Relaxed surfaces of SrPtSb (P-6m2)

Miller indices refer to the conventional cell with roughly a = 4.5 Å, c = 4.5 Å. A slab's termination, or an adsorbate's site, needn't be the most stable one. Unless it was free, the lattice is the bulk crystal's, which may come from another functional.

A (10-11) slab (5 Pt, 5 Sb and 5 Sr atoms), relaxed in r2SCAN with the first 3 atoms held:
15
Lattice="4.5255 0 0 2.2627 6.0194 0 0 0 28.2902" pbc="T T F"
Pt 4.525 1.799 13.649
Sr 2.263 4.384 14.145
Sb 2.263 0.949 14.641
Pt 2.263 0.92 8.114
Sr 4.525 3.271 8.337
Sb 2.263 5.833 8.428
Pt 2.263 4.351 10.577
Sr 2.263 0.887 11.167
Sb 4.525 3.526 11.698
Pt 4.525 5.268 16.617
Sr 4.525 1.813 17.125
Sb 2.263 4.386 17.613
Pt 2.263 2.731 19.642
Sr 4.525 5.357 19.999
Sb 4.525 1.923 20.612

A (11-22) slab (10 Pt, 10 Sb and 10 Sr atoms), relaxed in r2SCAN:
30
Lattice="6.4306 0 0 0 7.8383 0 0 0 29.8683" pbc="T T F"
Sb 1.849 2.57 7.616
Sr 4.959 3.905 7.831
Pt 1.466 5.062 8.096
Pt 0.115 1.474 9.209
Sb 6.285 6.715 9.239
Sr 3.096 7.769 9.346
Sb 4.852 2.58 10.911
Sr 1.614 3.937 10.906
Pt 4.85 5.222 10.861
Pt 3.273 1.281 12.521
Sb 3.287 6.51 12.528
Sr 0.052 7.833 12.534
Sb 1.682 2.617 14.096
Sr 4.894 3.915 14.123
Pt 1.66 5.228 14.143
Pt 0.116 1.309 15.725
Sr 3.313 7.835 15.745
Sb 0.094 6.536 15.773
Sb 4.92 2.591 17.34
Sr 1.724 3.914 17.334
Pt 4.934 5.2 17.348
Sr 0.162 0.018 18.962
Pt 3.357 1.303 19.008
Sb 3.355 6.499 18.957
Sr 5.111 3.849 20.522
Sb 1.921 2.796 20.63
Pt 1.661 5.393 20.659
Pt 0.31 1.143 21.773
Sr 3.248 7.824 22.037
Sb 6.357 6.489 22.252

A (11-21) slab (16 Pt, 16 Sb and 16 Sr atoms), relaxed in r2SCAN:
48
Lattice="7.8383 0 0 0 10.1967 0 0 0 31.6214" pbc="T T F"
Sb 2.547 7.247 7.876
Pt 4.877 8.247 8.371
Sr 7.271 6.24 8.748
Sr 4.011 1.031 8.905
Sb 2.555 4.457 9.242
Sb 6.814 9.506 9.571
Pt 1.542 8.919 9.67
Pt 5.017 4.202 10.051
Sr 0.084 2.202 10.869
Sr 4.043 7.194 11.008
Pt 1.456 5.066 11.557
Sb 2.662 0.024 11.723
Pt 5.328 0.058 11.664
Sb 6.669 5.138 11.845
Sr 3.941 3.073 12.741
Sr 0.067 8.189 12.732
Pt 1.308 1.001 13.738
Sb 6.539 0.959 13.807
Sb 2.572 6.026 13.791
Pt 5.212 6.062 13.824
Sr 3.898 9.117 14.784
Sr 7.834 4.009 14.85
Sb 2.61 1.934 15.803
Pt 5.205 1.989 15.797
Pt 1.285 7.05 15.825
Sb 6.529 7.104 15.818
Sr 3.915 5.029 16.771
Sr 7.818 10.118 16.837
Pt 1.293 2.976 17.798
Sb 6.491 3.012 17.83
Sb 2.619 8.079 17.814
Pt 5.227 8.037 17.884
Sr 3.986 0.849 18.889
Sr 0.021 5.965 18.881
Sb 2.75 3.9 19.776
Sb 6.581 9.014 19.898
Pt 1.409 8.98 19.957
Pt 5.375 3.972 20.065
Sr 0.124 1.844 20.614
Sr 4.003 6.836 20.752
Pt 1.098 4.836 21.571
Pt 5.462 0.119 21.951
Sb 2.895 9.729 22.051
Sb 6.474 4.581 22.379
Sr 0.092 8.007 22.717
Sr 3.352 2.798 22.874
Pt 0.958 0.791 23.251
Sb 6.466 1.791 23.746

A (0001) slab (6 Pt, 6 Sb and 6 Sr atoms), relaxed in r2SCAN:
18
Lattice="4.5255 0 0 0 7.8383 0 0 0 29.1062" pbc="T T F"
Sr 0 0.123 8.195
Sb 0 5.132 9.732
Pt 2.263 6.556 9.878
Sb 2.263 1.345 10.16
Pt 0 2.589 10.152
Sr 2.263 3.994 12.238
Sr 0 7.739 12.298
Sb 2.263 1.286 14.507
Pt 0 2.59 14.552
Sb 0 5.205 14.599
Pt 2.263 6.509 14.554
Sr 2.263 3.82 16.808
Sr 0 0.075 16.868
Sb 0 5.264 18.946
Pt 2.263 6.508 18.954
Pt 0 2.637 19.228
Sb 2.263 1.213 19.374
Sr 2.263 4.043 20.911
